Relaxed point defects in Th3AsN3 (R3m)

Each is one defect in a periodic cell, named by the atoms that it adds and removes. Nearby atoms may have rearranged, and its site needn't be the most stable one. Unless it was free, the lattice is the bulk crystal's, which may come from another functional.

One N vacancy (As9N26Th27, net moment 1 μB), relaxed in r2SCAN:
62
Lattice="-1.9972 5.7655 -9.9193 -1.9972 -1.1531 19.8385 13.9806 -5.7655 9.9193" pbc="T T T"
N 1.996 3.467 -4.706
As 1.999 1.154 -1.966
As 5.985 1.162 -1.961
Th 1.995 3.458 -0.067
N -0.018 2.276 0.887
N 3.997 2.308 0.874
Th 6.005 1.146 2.9
Th 1.994 1.151 2.908
N 0 0 3.34
N 3.997 0.013 3.314
N -1.994 3.472 3.279
N 7.996 -0.011 3.351
N 7.97 -2.317 5.224
N 12 -2.314 5.221
N 5.994 1.149 5.21
N 2.001 1.155 5.218
Th 0.004 0.002 5.89
Th 3.996 0.004 5.876
Th 7.996 -0.005 5.876
Th -1.993 3.461 5.87
As 9.997 -1.147 7.947
As 5.996 -1.163 7.958
As 1.975 -1.144 7.991
As -0.003 2.282 7.991
Th 2.154 1.243 9.842
Th 11.95 -2.418 9.853
Th 8.016 -2.29 9.869
N 9.992 -3.567 10.824
N 4.013 0.032 10.802
N 7.899 0.058 10.824
N -2.033 3.459 10.806
Th 11.984 -4.62 12.831
Th 2.019 -1.167 12.826
Th 9.971 -1.162 12.807
Th 5.992 -1.138 12.819
Th -0.001 2.332 12.826
N 4.007 -2.31 13.233
N 7.977 -2.313 13.231
N -1.985 1.15 13.198
N 1.983 1.145 13.214
N 11.985 -4.594 15.14
N 2.004 -1.158 15.133
N 9.991 -1.15 15.126
N 5.989 -1.149 15.13
Th 3.999 -2.307 15.795
Th 7.988 -2.307 15.764
Th -1.994 1.156 15.789
Th 1.994 1.151 15.791
As 9.982 -3.451 17.847
As 6.011 -3.448 17.82
Th 7.997 -4.604 19.765
Th 11.87 -4.585 19.773
Th 1.995 -1.154 19.772
Th 6.003 -1.15 19.765
Th 9.987 -1.153 19.78
N 4.031 -2.306 20.721
N 8 -2.3 20.73
Th 5.992 -3.459 22.756
Th 9.98 -3.455 22.75
N 7.983 -4.601 23.189
Th 7.988 -4.604 25.714
As 9.991 -5.774 27.766
